Relaxed point defects in InSbCdTe (Pmn21)

Each is one defect in a periodic cell, named by the atoms that it adds and removes. Nearby atoms may have rearranged, and its site needn't be the most stable one. Unless it was free, the lattice is the bulk crystal's, which may come from another functional.

In in place of one Te atom (Cd12In13Sb12Te11, charge +1), loosely relaxed in r2SCAN+rVV10:
48
Lattice="0 9.2321 -6.5299 0 9.2321 6.5299 13.7948 0 0" pbc="T T T"
Sb 2.266 10.321 -4.943
Sb 6.88 10.443 -4.925
Sb 11.525 10.351 -4.941
Cd 11.061 12.67 -3.573
Cd 2.774 12.557 -3.47
In 2.276 8.023 -3.314
In 6.866 8.161 -3.283
In 11.48 8.141 -3.2
Cd 6.929 12.621 -3.199
Sb 0.01 7.803 -1.696
Sb 4.567 7.986 -1.681
Sb 9.151 8.074 -1.658
Te 4.525 3.471 -1.572
Te 9.199 3.474 -1.559
Te 13.786 3.507 -1.625
Te 4.654 12.695 -1.472
Te 9.224 12.716 -1.485
In 13.43 12.816 -1.32
In 0.054 10.209 -0.355
In 0.001 1.175 -0.062
In 4.594 1.067 -0.029
In 9.175 1.067 -0.011
Cd 9.153 5.855 0.004
In 4.566 10.229 0.005
Cd 4.549 15.123 0.046
Cd 13.609 15.296 -0.025
Cd 0.011 5.718 0.107
Cd 4.572 5.813 0.059
In 9.198 10.278 0.064
Cd 9.148 15.134 0.066
Sb 2.202 10.425 1.484
Sb 11.608 10.438 1.478
Sb 6.865 10.452 1.601
Te 2.177 14.92 1.564
Te 6.886 5.739 1.72
Te 11.476 5.857 1.697
Te 6.842 14.985 1.708
Te 11.417 15.011 1.744
Te 2.267 5.752 1.789
In 2.321 8.247 3.223
In 6.905 8.175 3.23
Cd 2.285 12.59 3.221
In 11.501 8.28 3.26
Cd 6.864 12.625 3.339
Cd 11.464 12.568 3.26
Sb 4.604 8.048 4.832
Sb 9.199 8.05 4.844
Sb 0.02 8.183 4.814

In in place of one Te atom (Cd12In13Sb12Te11, charge +3), relaxed in r2SCAN+rVV10:
48
Lattice="0 9.2321 -6.5299 0 9.2321 6.5299 13.7948 0 0" pbc="T T T"
Sb 2.316 10.337 -5.008
Sb 11.49 10.341 -5.001
Sb 6.902 10.543 -4.886
Cd 2.786 12.684 -3.613
Cd 11.001 12.684 -3.615
In 6.899 8.191 -3.386
In 2.42 8.125 -3.241
In 11.376 8.131 -3.235
Cd 6.897 12.721 -3.149
In 0.027 11.17 -2.758
Sb 0.001 8.005 -1.756
Sb 4.697 8.017 -1.666
Sb 9.099 8.025 -1.661
Te 4.577 3.517 -1.561
Te 9.207 3.516 -1.558
Te 13.793 3.515 -1.588
Te 4.585 12.738 -1.518
Te 9.208 12.736 -1.514
In 0.003 1.117 -0.104
In 4.709 1.116 -0.073
In 9.101 1.113 -0.069
In 4.673 10.285 -0.063
Cd 0.002 5.806 0.04
In 9.134 10.288 -0.049
Cd 4.615 15.123 0.034
Cd 9.178 15.125 0.027
Cd 4.626 5.843 0.056
Cd 9.17 5.847 0.053
In 0.004 9.899 0.309
Cd 13.787 15.574 0.347
Sb 2.391 10.487 1.561
Sb 6.897 10.529 1.608
Sb 11.417 10.488 1.569
Te 6.898 5.789 1.731
Te 2.286 5.881 1.683
Te 11.51 5.881 1.681
Te 2.334 14.983 1.708
Te 6.899 14.998 1.68
Te 11.451 14.987 1.714
In 6.891 8.228 3.185
In 2.366 8.264 3.292
In 11.423 8.26 3.293
Cd 2.291 12.634 3.316
Cd 11.493 12.639 3.322
Cd 6.892 12.7 3.342
Sb 13.793 8.086 4.774
Sb 4.648 8.059 4.858
Sb 9.138 8.061 4.854

In in place of one Te atom (Cd12In13Sb12Te11, charge +5), relaxed in r2SCAN+rVV10:
48
Lattice="0 9.2321 -6.5299 0 9.2321 6.5299 13.7948 0 0" pbc="T T T"
Sb 2.306 10.329 -5.024
Sb 11.491 10.329 -5.022
Sb 6.899 10.624 -4.758
Cd 2.822 12.714 -3.628
Cd 10.974 12.712 -3.626
In 6.9 8.172 -3.436
In 0.003 10.37 -3.314
In 2.484 8.025 -3.228
In 11.311 8.026 -3.229
Cd 6.898 12.855 -3.074
Sb -0.001 8 -1.7
Sb 4.75 8.049 -1.659
Sb 9.048 8.046 -1.657
Te -0.001 3.581 -1.601
Te 4.58 3.566 -1.543
Te 9.216 3.566 -1.543
Te 4.562 12.771 -1.507
Te 9.233 12.768 -1.505
In 0 1.113 -0.251
In 4.863 1.185 -0.105
In 8.935 1.185 -0.105
In 4.691 10.319 -0.075
In 9.099 10.317 -0.073
Cd 4.677 5.885 0.055
Cd 9.128 5.883 0.059
Cd 4.611 15.136 0.067
Cd 9.18 15.132 0.068
Cd 0.002 5.684 0.23
Cd 0 15.583 0.329
In 13.791 9.911 0.432
Sb 2.428 10.499 1.57
Sb 11.361 10.495 1.574
Sb 6.895 10.586 1.614
Te 2.353 5.921 1.682
Te 11.45 5.919 1.689
Te 2.323 14.948 1.695
Te 11.471 14.948 1.694
Te 6.896 14.986 1.678
Te 6.901 5.857 1.768
In 6.899 8.303 3.197
In 2.411 8.295 3.308
In 11.384 8.293 3.314
Cd 2.31 12.626 3.335
Cd 11.484 12.626 3.332
Cd 6.898 12.728 3.374
Sb 0.002 8.041 4.72
Sb 4.668 8.088 4.919
Sb 9.127 8.085 4.923

In in place of one Te atom (Cd12In13Sb12Te11, charge +2, atomic moments summing to 0.5 μB), relaxed in r2SCAN+rVV10:
48
Lattice="0 9.2321 -6.5299 0 9.2321 6.5299 13.7948 0 0" pbc="T T T"
Sb 2.281 10.324 -4.937
Sb 11.518 10.323 -4.935
Sb 6.899 10.493 -4.907
Cd 2.781 12.699 -3.577
Cd 11.015 12.696 -3.575
In 6.898 8.169 -3.353
In 2.335 8.083 -3.207
In 11.465 8.081 -3.208
Cd 6.899 12.667 -3.179
In 0.007 11.786 -2.698
Sb 0.001 7.92 -1.669
Sb 4.663 8.036 -1.675
Sb 9.136 8.035 -1.679
Te 0 3.473 -1.586
Te 4.583 3.499 -1.552
Te 9.209 3.498 -1.551
Te 4.609 12.716 -1.506
Te 9.188 12.714 -1.505
In 0.002 1.097 -0.076
In -0.001 10.28 -0.129
In 4.646 1.101 -0.03
In 9.153 1.099 -0.029
Cd 4.647 5.858 0.034
Cd 9.148 5.859 0.033
In 4.613 10.272 -0.004
In 9.183 10.268 -0.004
Cd 4.615 15.118 0.025
Cd 9.178 15.117 0.026
Cd 0 5.756 0.066
Cd 0 15.526 0.345
Sb 2.267 10.465 1.514
Sb 11.527 10.462 1.516
Sb 6.898 10.48 1.595
Te 6.898 5.777 1.748
Te 2.314 5.867 1.671
Te 11.48 5.865 1.671
Te 2.345 14.95 1.709
Te 11.45 14.947 1.709
Te 6.896 14.979 1.692
In 6.897 8.219 3.232
In 2.334 8.267 3.249
In 11.46 8.263 3.25
Cd 2.308 12.575 3.307
Cd 6.897 12.641 3.335
Cd 11.485 12.573 3.309
Sb 0 8.063 4.792
Sb 4.609 8.066 4.853
Sb 9.185 8.064 4.854

In in place of one Te atom (Cd12In13Sb12Te11, charge +4, atomic moments summing to 0.5 μB), relaxed in r2SCAN+rVV10:
48
Lattice="0 9.2321 -6.5299 0 9.2321 6.5299 13.7948 0 0" pbc="T T T"
Sb 2.294 10.312 -5.002
Sb 11.502 10.311 -5.003
Sb 6.898 10.593 -4.823
Cd 2.815 12.686 -3.614
Cd 10.983 12.684 -3.612
In 6.897 8.191 -3.409
In 2.437 8.067 -3.227
In 11.358 8.066 -3.228
Cd 6.897 12.797 -3.115
In 0 10.818 -2.97
Sb 0 7.974 -1.731
Sb 4.718 8.037 -1.667
Sb 9.077 8.035 -1.667
Te 0 3.532 -1.596
Te 4.587 3.54 -1.553
Te 9.208 3.54 -1.553
Te 4.58 12.758 -1.507
Te 9.215 12.757 -1.507
In 0.001 1.105 -0.161
In 4.76 1.157 -0.067
In 9.035 1.157 -0.066
In 4.678 10.299 -0.068
In 9.117 10.298 -0.07
Cd 0.001 5.747 0.124
Cd 4.646 5.872 0.05
Cd 9.152 5.871 0.051
Cd 4.61 15.144 0.052
Cd 9.185 15.143 0.051
In 0 9.918 0.333
Cd 0.001 15.571 0.328
Sb 2.401 10.496 1.554
Sb 11.393 10.496 1.554
Sb 6.898 10.558 1.602
Te 6.899 5.833 1.746
Te 2.319 5.886 1.684
Te 11.478 5.885 1.686
Te 2.329 14.961 1.702
Te 6.898 15 1.676
Te 11.466 14.96 1.702
In 6.898 8.275 3.191
In 2.389 8.277 3.284
In 11.409 8.277 3.284
Cd 2.308 12.625 3.331
Cd 11.487 12.625 3.33
Cd 6.897 12.713 3.349
Sb 0.001 8.065 4.741
Sb 4.654 8.086 4.887
Sb 9.144 8.086 4.887

In in place of one Cd atom (Cd23In25Sb24Te24, charge +1), relaxed in r2SCAN+rVV10:
96
Lattice="0 9.2321 -13.0598 0 -9.2321 -13.0598 -13.7948 9.2321 0" pbc="T T T"
Sb -2.293 1.204 -24.565
Te -6.897 5.766 -24.44
Cd -6.899 3.401 -22.85
Cd -2.326 3.402 -22.863
In -11.488 8.178 -22.906
Sb 0.001 -1.194 -21.307
Sb -9.193 8.033 -21.3
Te -9.192 3.488 -21.177
Te -4.601 3.473 -21.173
Te -13.793 12.713 -21.177
Cd 0.001 -3.381 -19.575
In 0.001 1.031 -19.602
In -4.609 1.054 -19.647
Cd -9.192 5.849 -19.58
Cd -4.614 5.847 -19.605
In -9.184 10.288 -19.647
Sb -6.895 1.213 -18.031
Sb -2.315 1.2 -18.037
Sb -11.478 10.431 -18.038
Te -2.301 -3.464 -17.911
Te -11.492 5.768 -17.911
Te -6.885 5.767 -17.908
Te -2.277 5.77 -17.924
In -2.299 -1.055 -16.371
In -6.892 -1.046 -16.379
In -11.494 8.177 -16.371
In -6.902 8.186 -16.378
In -2.292 8.218 -16.354
Cd -11.493 3.414 -16.304
Cd -6.898 3.399 -16.315
Cd -2.291 3.373 -16.309
Cd -11.503 12.606 -16.312
Sb -9.192 -1.202 -14.771
Sb -4.597 -1.198 -14.77
Sb -13.793 8.038 -14.773
Sb -9.197 8.037 -14.769
Sb -4.601 8.028 -14.771
Te -9.203 12.721 -14.651
Te -0.001 -5.746 -14.647
Te -9.193 3.485 -14.642
Te -4.592 3.487 -14.65
Te 0.001 3.491 -14.641
In 0.001 -8.158 -13.117
Cd -4.602 -3.383 -13.051
Cd 0.001 -3.381 -13.061
In -9.197 1.068 -13.115
In -4.599 1.061 -13.116
In 0.001 1.063 -13.122
Cd -9.192 5.851 -13.052
In -9.196 10.296 -13.115
In -4.596 10.299 -13.115
Cd -4.598 5.846 -13.045
Cd 0.001 5.847 -13.038
Cd -9.195 15.08 -13.046
Sb -11.5 1.203 -11.506
Sb -6.897 1.212 -11.508
Sb -2.292 1.223 -11.505
Sb -6.896 10.445 -11.509
Sb -11.503 10.454 -11.505
Te -2.293 -3.468 -11.388
Te -11.501 5.764 -11.388
Te -6.897 5.766 -11.38
Te -2.299 5.767 -11.377
Te -11.494 14.998 -11.378
In -2.35 -1.054 -9.875
In -6.906 -1.05 -9.856
In -11.445 8.176 -9.874
In -6.889 8.183 -9.856
Cd -11.467 3.401 -9.804
Cd -6.892 3.401 -9.791
Cd -2.304 3.407 -9.781
In -2.305 8.179 -9.846
Cd -11.491 12.638 -9.781
Sb -0.001 -1.111 -8.274
Sb -4.612 -1.186 -8.237
Sb -9.183 8.049 -8.236
Sb -4.601 8.032 -8.242
Te -9.192 3.475 -8.116
Te -4.601 3.487 -8.115
Te 0 3.48 -8.116
In 0.001 -3.35 -6.575
In -4.612 1.076 -6.588
In -9.181 10.31 -6.588
In 0.001 1.115 -6.516
Cd -9.179 5.848 -6.547
Cd -4.601 5.849 -6.52
Sb -6.898 1.213 -4.971
Sb -2.324 1.225 -4.97
Sb -11.47 10.46 -4.97
Te -11.516 5.772 -4.865
Te -6.909 5.767 -4.849
Cd -6.895 3.399 -3.255
In -11.5 8.22 -3.296
Cd -2.303 3.412 -3.246
Sb -13.793 8.031 -1.697
Te -4.6 3.484 -1.581

Te in place of one Sb atom (Cd24In24Sb23Te25, charge +1), relaxed in r2SCAN+rVV10:
96
Lattice="0 9.2321 -13.0598 0 -9.2321 -13.0598 -13.7948 9.2321 0" pbc="T T T"
Sb -2.3 1.198 -24.57
Te -6.895 5.76 -24.437
In -11.495 8.176 -22.904
Cd -6.896 3.396 -22.844
Cd -2.313 3.372 -22.84
Sb -0.001 -1.197 -21.298
Sb -9.196 8.032 -21.297
Te -9.19 3.489 -21.172
Te -4.602 3.47 -21.171
Te 0.001 3.475 -21.191
Cd 0 -3.381 -19.572
In -4.597 1.056 -19.64
In 0 1.055 -19.625
Cd -9.2 5.848 -19.575
Cd -4.612 5.82 -19.569
In -9.197 10.289 -19.639
Sb -6.886 1.207 -18.022
Sb -2.303 1.207 -18.032
Sb -11.492 10.437 -18.031
Te -2.297 -3.467 -17.905
Te -11.499 5.765 -17.905
Te -6.904 5.76 -17.902
Te -2.3 5.778 -17.92
In -6.895 -1.057 -16.373
In -2.303 -1.05 -16.372
In -11.492 8.181 -16.371
In -6.9 8.176 -16.372
In -2.297 8.172 -16.355
Cd -11.497 3.405 -16.31
Cd -6.897 3.397 -16.308
Cd -2.297 3.398 -16.32
Cd -11.5 12.629 -16.321
Sb -9.193 -1.201 -14.769
Sb -4.597 -1.203 -14.764
Sb -0.001 -1.2 -14.775
Sb -9.198 8.031 -14.763
Sb -4.602 8.03 -14.769
Te -0.001 -5.754 -14.643
Te -9.201 3.48 -14.641
Te -4.59 3.477 -14.641
Te -0.001 3.484 -14.646
Te -9.205 12.71 -14.644
In 0 -8.174 -13.111
Cd 0 -3.383 -13.062
In -9.198 1.058 -13.114
In -4.607 1.058 -13.113
In -0.001 1.059 -13.132
In -9.19 10.292 -13.112
In -4.597 10.289 -13.114
Cd -4.593 -3.386 -13.04
Cd -9.199 5.846 -13.042
Cd -4.599 5.844 -13.049
Cd 0 5.844 -13.048
Cd -9.195 15.076 -13.05
Sb -11.495 1.196 -11.51
Sb -6.9 1.211 -11.502
Sb -2.285 1.234 -11.506
Sb -6.895 10.443 -11.503
Sb -11.513 10.464 -11.506
Te -2.282 -3.481 -11.361
Te -11.512 5.747 -11.363
Te -6.899 5.76 -11.377
Te -2.299 5.766 -11.382
Te -11.495 14.995 -11.382
In -6.908 -1.053 -9.855
In -2.411 -1.047 -9.905
In -11.389 8.182 -9.908
In -6.89 8.18 -9.854
Cd -11.481 3.369 -9.781
Cd -6.897 3.396 -9.783
Cd -2.314 3.413 -9.78
In -2.302 8.178 -9.844
Cd -11.48 12.643 -9.78
Sb -4.617 -1.207 -8.202
Te -0.002 -1.147 -8.241
Sb -9.182 8.029 -8.204
Sb -4.602 8.03 -8.237
Te -9.192 3.471 -8.111
Te -4.604 3.486 -8.11
Te 0.001 3.481 -8.131
In -4.625 1.079 -6.583
In -9.168 10.313 -6.583
Cd -0.002 -3.452 -6.495
Cd -9.185 5.823 -6.512
Cd -4.596 5.847 -6.515
In -13.793 10.403 -6.484
Sb -6.907 1.208 -4.962
Sb -2.336 1.19 -4.965
Sb -11.457 10.425 -4.963
Te -11.496 5.777 -4.863
Te -6.892 5.759 -4.844
Cd -2.298 3.404 -3.252
In -11.497 8.17 -3.297
Cd -6.896 3.398 -3.247
Sb 0.001 -1.202 -1.702
Te -4.591 3.48 -1.578

Sb in place of one Te atom (Cd24In24Sb25Te23, charge -1), relaxed in r2SCAN+rVV10:
96
Lattice="0 9.2321 -13.0598 0 -9.2321 -13.0598 -13.7948 9.2321 0" pbc="T T T"
Sb -2.316 1.226 -24.558
Te -6.898 5.755 -24.429
In -11.518 8.193 -22.902
Cd -6.894 3.387 -22.833
Cd -2.223 3.397 -22.787
Sb 0 -1.182 -21.263
Sb -9.208 8.042 -21.295
Te -9.199 3.472 -21.164
Te -4.607 3.465 -21.182
In 0 1.18 -19.722
Cd 0 -3.378 -19.583
In -4.574 1.067 -19.623
Cd -9.197 5.846 -19.58
Cd -4.586 5.822 -19.576
In -9.222 10.3 -19.622
Sb -6.888 1.2 -18.029
Sb -2.269 1.174 -18.033
Sb -11.528 10.407 -18.03
Te -2.299 -3.478 -17.902
Te -11.495 5.752 -17.903
Te -6.896 5.754 -17.908
Te -2.301 5.766 -17.883
In -6.894 -1.059 -16.37
In -2.301 -1.058 -16.366
In -11.495 8.172 -16.365
In -6.898 8.173 -16.372
In -2.305 8.168 -16.365
Cd -11.494 3.384 -16.312
Cd -6.894 3.388 -16.31
Cd -2.302 3.371 -16.325
Cd -11.493 12.606 -16.326
Sb -9.188 -1.206 -14.766
Sb -4.601 -1.207 -14.762
Sb -0.001 -1.216 -14.753
Sb -9.191 8.03 -14.763
Sb -4.606 8.025 -14.765
Te 0 -5.763 -14.636
Te -9.193 3.473 -14.639
Te -4.597 3.469 -14.634
Te 0 3.47 -14.64
Te -9.198 12.703 -14.635
In 0.001 -8.183 -13.086
In -9.201 1.048 -13.107
In -4.6 1.051 -13.1
In -0.001 1.051 -13.099
In -9.195 10.286 -13.099
In -4.592 10.28 -13.105
Cd -4.6 -3.392 -13.045
Cd -0.001 -3.397 -13.027
Cd -9.193 5.844 -13.048
Cd -4.6 5.839 -13.045
Cd 0 5.839 -13.045
Cd -9.195 15.073 -13.045
Sb -11.477 1.228 -11.499
Sb -6.9 1.2 -11.497
Sb -2.301 1.195 -11.49
Sb -11.495 10.426 -11.49
Sb -6.894 10.432 -11.496
Te -2.319 -3.479 -11.38
Te -11.474 5.756 -11.383
Te -6.896 5.755 -11.369
Te -2.302 5.762 -11.371
Te -11.494 14.994 -11.37
In -6.899 -1.058 -9.832
In -2.278 -1.07 -9.83
Cd -6.898 3.387 -9.774
Cd -2.297 3.392 -9.78
In -11.518 8.162 -9.829
In -6.895 8.175 -9.832
In -2.277 8.192 -9.842
Cd -11.496 12.624 -9.78
Cd -11.566 3.401 -9.731
Sb -4.592 -1.212 -8.232
Sb -0.001 -1.219 -8.191
Sb -9.203 8.025 -8.232
Sb -4.586 8.038 -8.235
Sb -13.791 3.519 -8.133
Te -9.185 3.466 -8.122
Te -4.594 3.469 -8.105
Te 0.001 3.484 -8.107
In -4.603 1.049 -6.571
In -0.001 1.06 -6.585
In -9.191 10.284 -6.57
Cd -0.002 -3.483 -6.53
Cd -9.208 5.825 -6.517
Cd -4.598 5.843 -6.519
Sb -6.906 1.2 -4.971
Sb -2.299 1.196 -4.968
Sb -11.497 10.426 -4.969
Te -11.494 5.768 -4.826
Te -6.899 5.755 -4.847
Cd -6.901 3.388 -3.251
Cd -2.3 3.386 -3.252
In -11.49 8.168 -3.304
Sb -0.001 -1.201 -1.703
Te -4.602 3.471 -1.579

One Cd vacancy (Cd23In24Sb24Te24, charge -2), relaxed in r2SCAN+rVV10:
95
Lattice="0 9.2321 -13.0598 0 -9.2321 -13.0598 -13.7948 9.2321 0" pbc="T T T"
Sb -2.285 1.236 -24.547
Te -6.891 5.761 -24.451
In -11.498 8.184 -22.918
Cd -6.875 3.391 -22.846
Cd -2.171 3.414 -22.779
Sb -9.189 8.05 -21.308
Sb -13.793 8.062 -21.292
Te -9.193 3.47 -21.18
Te -4.574 3.496 -21.184
In -0.001 1.199 -19.756
Cd 0 -3.399 -19.613
In -4.585 1.083 -19.643
Cd -9.18 5.851 -19.595
In -9.212 10.32 -19.644
Cd -4.476 5.85 -19.504
Sb -6.907 1.202 -18.051
Sb -2.272 1.236 -18.056
Te -2.073 5.777 -18.079
Sb -11.525 10.479 -18.058
Te -2.305 -3.478 -17.925
Te -11.492 5.757 -17.923
Te -6.873 5.764 -17.923
In -2.294 8.055 -16.454
In -6.906 -1.053 -16.375
In -2.288 -1.033 -16.412
Cd -11.5 3.357 -16.355
Cd -2.296 3.521 -16.421
In -11.507 8.208 -16.415
In -6.889 8.18 -16.376
Cd -11.487 12.772 -16.429
Cd -6.884 3.392 -16.326
Sb -9.221 -1.196 -14.784
Sb -4.587 -1.193 -14.789
Sb -13.793 8.038 -14.781
Sb -9.208 8.041 -14.79
Sb -4.574 8.034 -14.786
Te -13.793 3.475 -14.659
Te -9.199 3.478 -14.661
Te -4.57 3.465 -14.662
Te -13.79 12.715 -14.692
Te -9.22 12.706 -14.664
Cd -4.574 -3.384 -13.062
Cd 0.001 -3.389 -13.055
In -13.792 1.043 -13.121
In -9.212 1.059 -13.111
In -4.575 1.056 -13.105
Cd -4.599 5.84 -13.075
Cd 0.001 5.845 -13.086
Cd -9.22 5.852 -13.062
In -13.791 10.322 -13.134
In -9.217 10.293 -13.11
In -4.577 10.288 -13.112
Cd -9.192 15.077 -13.069
Sb -11.504 1.24 -11.487
Sb -6.894 1.198 -11.513
Sb -2.277 1.168 -11.486
Sb -11.513 10.4 -11.485
Sb -6.897 10.433 -11.518
Te -2.298 -3.465 -11.378
Te -11.497 5.767 -11.378
Te -6.901 5.76 -11.395
Te -2.297 5.758 -11.387
Te -11.496 14.989 -11.388
In -2.294 8.184 -9.856
In -6.86 -1.057 -9.83
In -2.14 -1.062 -9.757
Cd -6.918 3.391 -9.787
Cd -2.288 3.382 -9.797
In -11.656 8.168 -9.757
In -6.933 8.176 -9.839
Cd -11.503 12.614 -9.796
Cd -11.624 3.417 -9.717
Sb -4.549 -1.227 -8.252
Sb -9.243 8.011 -8.257
Sb -4.607 8.048 -8.252
Te 0.001 3.424 -8.104
Te -9.219 3.501 -8.125
Te -4.599 3.466 -8.121
Te -0.001 -5.511 -7.967
Sb -0.001 -1.592 -8.016
In 0.001 0.887 -6.682
In -4.57 1.027 -6.585
In -9.225 10.264 -6.586
Cd -4.616 5.848 -6.54
Cd -9.312 5.858 -6.45
Sb -6.889 1.204 -4.992
Sb -2.262 1.152 -4.99
Te -11.721 5.79 -5.03
Sb -11.532 10.391 -4.991
Te -6.92 5.765 -4.863
In -11.499 8.063 -3.394
Cd -6.904 3.393 -3.267
Cd -2.29 3.352 -3.297
Sb -13.792 8.035 -1.741
Te -4.589 3.474 -1.602

Cd in place of one In atom (Cd25In23Sb24Te24, charge -1), relaxed in r2SCAN+rVV10:
96
Lattice="0 9.2321 -13.0598 0 -9.2321 -13.0598 -13.7948 9.2321 0" pbc="T T T"
Sb -2.256 1.215 -24.599
Te -6.902 5.759 -24.45
Cd -6.898 3.386 -22.859
Cd -2.314 3.364 -22.866
In -11.491 8.226 -22.927
Sb -0.001 -1.204 -21.31
Sb -9.2 8.026 -21.304
Te -9.195 3.477 -21.182
Te -4.61 3.477 -21.176
Te -0.001 3.476 -21.191
In 0 1.056 -19.653
In -9.194 10.289 -19.652
Cd -0.002 -3.384 -19.586
In -4.605 1.057 -19.649
Cd -9.191 5.845 -19.588
Cd -4.607 5.842 -19.595
Sb -6.905 1.205 -18.039
Sb -2.303 1.199 -18.041
Sb -11.493 10.43 -18.039
Te -2.309 -3.472 -17.921
Te -2.309 5.743 -17.935
Te -11.488 5.756 -17.923
Te -6.896 5.758 -17.91
In -6.915 -1.055 -16.374
In -2.3 -1.061 -16.381
In -2.261 8.148 -16.377
In -11.496 8.168 -16.381
In -6.883 8.177 -16.373
Cd -11.513 3.391 -16.32
Cd -6.905 3.391 -16.314
Cd -2.301 3.388 -16.321
Cd -11.498 12.619 -16.321
Sb -9.215 -1.184 -14.778
Sb -4.604 -1.201 -14.777
Sb -0.001 -1.199 -14.771
Sb -9.194 8.029 -14.776
Sb -4.582 8.047 -14.779
Te -0.001 -5.727 -14.676
Te -9.204 3.465 -14.648
Te -4.599 3.478 -14.645
Te -0.002 3.474 -14.647
Te -9.198 12.712 -14.647
Cd 0.001 -8.14 -13.167
Cd -4.595 -3.397 -13.061
Cd -0.001 -3.404 -13.075
In -9.238 1.056 -13.078
In -4.6 1.057 -13.113
In -0.001 1.06 -13.122
Cd -9.202 5.836 -13.059
Cd -4.588 5.858 -13.057
Cd -0.005 5.866 -13.084
In -9.196 10.289 -13.114
In -4.559 10.287 -13.077
Cd -9.211 15.09 -13.057
Sb -11.54 1.213 -11.539
Sb -6.899 1.201 -11.522
Sb -2.298 1.21 -11.509
Sb -11.499 10.44 -11.511
Sb -6.898 10.433 -11.522
Te -2.296 -3.476 -11.383
Te -11.501 5.751 -11.383
Te -6.896 5.76 -11.389
Te -2.294 5.779 -11.376
Te -11.506 15.008 -11.378
In -6.906 -1.051 -9.856
In -2.303 -1.057 -9.859
In -11.495 8.173 -9.861
In -6.893 8.182 -9.855
In -2.307 8.231 -9.864
Cd -11.482 3.361 -9.805
Cd -6.899 3.385 -9.799
Cd -2.302 3.408 -9.799
Cd -11.496 12.637 -9.799
Sb -4.604 -1.2 -8.253
Sb -9.195 8.033 -8.252
Sb -0.001 -1.199 -8.249
Sb -4.599 8.026 -8.244
Te -9.186 3.48 -8.115
Te -4.602 3.473 -8.121
Te -0.002 3.477 -8.121
In -4.591 1.055 -6.586
In 0 1.059 -6.58
In -9.207 10.289 -6.587
Cd 0 -3.396 -6.535
Cd -9.189 5.844 -6.533
Cd -4.605 5.844 -6.529
Sb -6.896 1.203 -4.98
Sb -2.302 1.192 -4.973
Sb -11.494 10.422 -4.971
Te -11.487 5.743 -4.873
Te -6.899 5.758 -4.85
Cd -6.893 3.39 -3.256
Cd -2.282 3.393 -3.26
In -11.537 8.147 -3.315
Sb -0.002 -1.172 -1.7
Te -4.593 3.463 -1.589
